Relaxed surfaces of Li5Si2 (R-3m)

Miller indices refer to the conventional cell with roughly a = 4.3 Å, c = 17.6 Å. A slab's termination, or an adsorbate's site, needn't be the most stable one. Unless it was free, the lattice is the bulk crystal's, which may come from another functional.

A (0001) slab (30 Li and 12 Si atoms), relaxed in r2SCAN+rVV10:
42
Lattice="4.3844 0 0 0 7.5939 0 0 0 31.9304" pbc="T T F"
Li 0 0.007 7.547
Li 0 2.773 7.709
Li 2.192 5.925 7.699
Si 2.192 1.163 8.731
Si 0 5.131 8.857
Li 2.192 3.744 9.436
Li 0 0.007 9.897
Li 2.192 6.292 10.228
Li 0 2.555 10.296
Si 2.192 1.231 11.152
Si 0 5.1 11.237
Li 2.192 3.784 12.147
Li 0 0.023 12.289
Li 2.192 6.307 12.899
Li 0 2.56 12.968
Li 2.192 1.265 13.759
Li 0 5.068 13.775
Si 0 0.006 14.783
Si 2.192 3.795 14.763
Li 0 2.539 15.61
Li 2.192 6.325 15.592
Li 2.192 1.269 16.338
Li 0 5.055 16.321
Si 0 7.588 17.147
Si 2.192 3.799 17.168
Li 0 2.526 18.156
Li 2.192 6.329 18.171
Li 2.192 1.287 19.032
Li 0 5.034 18.963
Li 0 7.571 19.642
Li 2.192 3.81 19.783
Si 0 2.493 20.694
Si 2.192 6.363 20.778
Li 0 5.039 21.634
Li 2.192 1.302 21.703
Li 0 7.587 22.033
Li 2.192 3.85 22.494
Si 0 2.463 23.074
Si 2.192 6.431 23.2
Li 2.192 1.669 24.231
Li 0 4.821 24.221
Li 0 7.587 24.384

A (0001) slab (15 Li and 6 Si atoms), relaxed in r2SCAN+rVV10 with the first 10 atoms held:
21
Lattice="4.3844 0 0 -2.1922 3.797 0 0 0 31.1567" pbc="T T F"
Li 0 0 12.213
Li 0 2.531 12.987
Li 2.192 1.266 13.761
Si 0 0 14.772
Li 0 2.531 15.621
Li 2.192 1.266 16.309
Si 0 0 17.158
Li 0 2.531 18.17
Li 2.192 1.266 18.944
Li 0 0 19.717
Li 0 0 7.283
Li 0 2.531 7.922
Si 2.192 1.266 8.683
Li 0 0 9.723
Li 0 2.531 10.402
Si 2.192 1.266 11.166
Si 0 2.531 20.708
Li 2.192 1.266 21.614
Li 0 0 22.479
Si 0 2.531 23.045
Li 2.192 1.266 24.172

A (10-11) slab (40 Li and 16 Si atoms), relaxed in r2SCAN+rVV10:
56
Lattice="6.4723 0 0 2.97 8.2504 0 0 0 28.9162" pbc="T T F"
Li 2.972 8.245 7.353
Li 5.89 4.913 7.555
Li 3.959 0.899 7.684
Li 1.641 2.095 7.988
Li 3.031 5.587 7.986
Si 5.812 2.475 8.717
Si 7.376 6.775 8.692
Si 5.091 7.5 8.863
Si 3.656 3.309 9.156
Li 7.744 4.223 9.582
Li 6.292 0.062 9.796
Li 5.379 5.095 10.137
Li 3.913 0.871 10.203
Li 1.489 1.842 10.658
Li 2.936 5.89 10.68
Li 5.531 2.673 11.3
Li 7.068 6.77 11.324
Li 3.194 3.516 11.833
Li 4.681 7.633 11.761
Si 5.826 0.236 12.396
Si 7.315 4.358 12.36
Si 5.125 5.161 12.836
Si 3.628 1.011 12.857
Li 1.277 1.874 13.354
Li 2.772 5.99 13.366
Li 5.396 2.721 13.897
Li 6.897 6.834 13.916
Li 4.468 7.723 14.433
Li 2.957 3.584 14.483
Li 5.531 0.335 15.019
Li 7 4.472 15
Li 3.178 1.182 15.562
Li 4.653 5.316 15.55
Si 0.826 2.045 16.06
Si 2.3 6.146 16.081
Si 5.101 2.82 16.52
Si 6.582 6.949 16.556
Li 4.231 7.79 17.083
Li 2.744 3.674 17.155
Li 5.396 0.383 17.617
Li 6.829 4.536 17.592
Li 4.489 5.416 18.236
Li 2.966 1.214 18.258
Li 7.015 2.185 18.713
Li 8.518 6.212 18.779
Li 4.635 2.994 19.12
Li 6.154 7.084 19.334
Si 3.769 7.997 19.76
Si 2.334 3.806 20.053
Si 5.115 0.581 20.199
Si 6.521 4.531 20.225
Li 2.814 0.961 20.928
Li 4.394 5.72 20.931
Li 6.969 2.157 21.233
Li 8.007 6.394 21.362
Li 4.453 3.061 21.564

A (01-12) slab (20 Li and 8 Si atoms), relaxed in r2SCAN+rVV10:
28
Lattice="4.3844 0 0 0 6.4723 0 0 0 27.4785" pbc="T T F"
Li 0 4.793 6.967
Li 2.192 1.923 7.313
Si 0 0.55 8.172
Li 2.192 5.239 8.508
Si 0 2.83 8.798
Li 2.192 0.968 9.667
Li 0 5.137 10.016
Li 2.192 3.335 10.442
Li 0 1.072 10.934
Si 2.192 5.622 11.543
Li 0 3.464 12.009
Si 2.192 1.379 12.421
Li 0 5.905 13.02
Li 2.192 3.728 13.466
Li 0 1.791 14.012
Li 2.192 6.087 14.459
Si 0 4.141 15.058
Li 2.192 2.055 15.47
Si 0 6.37 15.936
Li 2.192 4.448 16.545
Li 0 2.185 17.036
Li 2.192 0.383 17.462
Li 0 4.552 17.811
Si 2.192 2.69 18.681
Li 0 0.281 18.971
Si 2.192 4.97 19.306
Li 0 3.596 20.166
Li 2.192 0.727 20.512
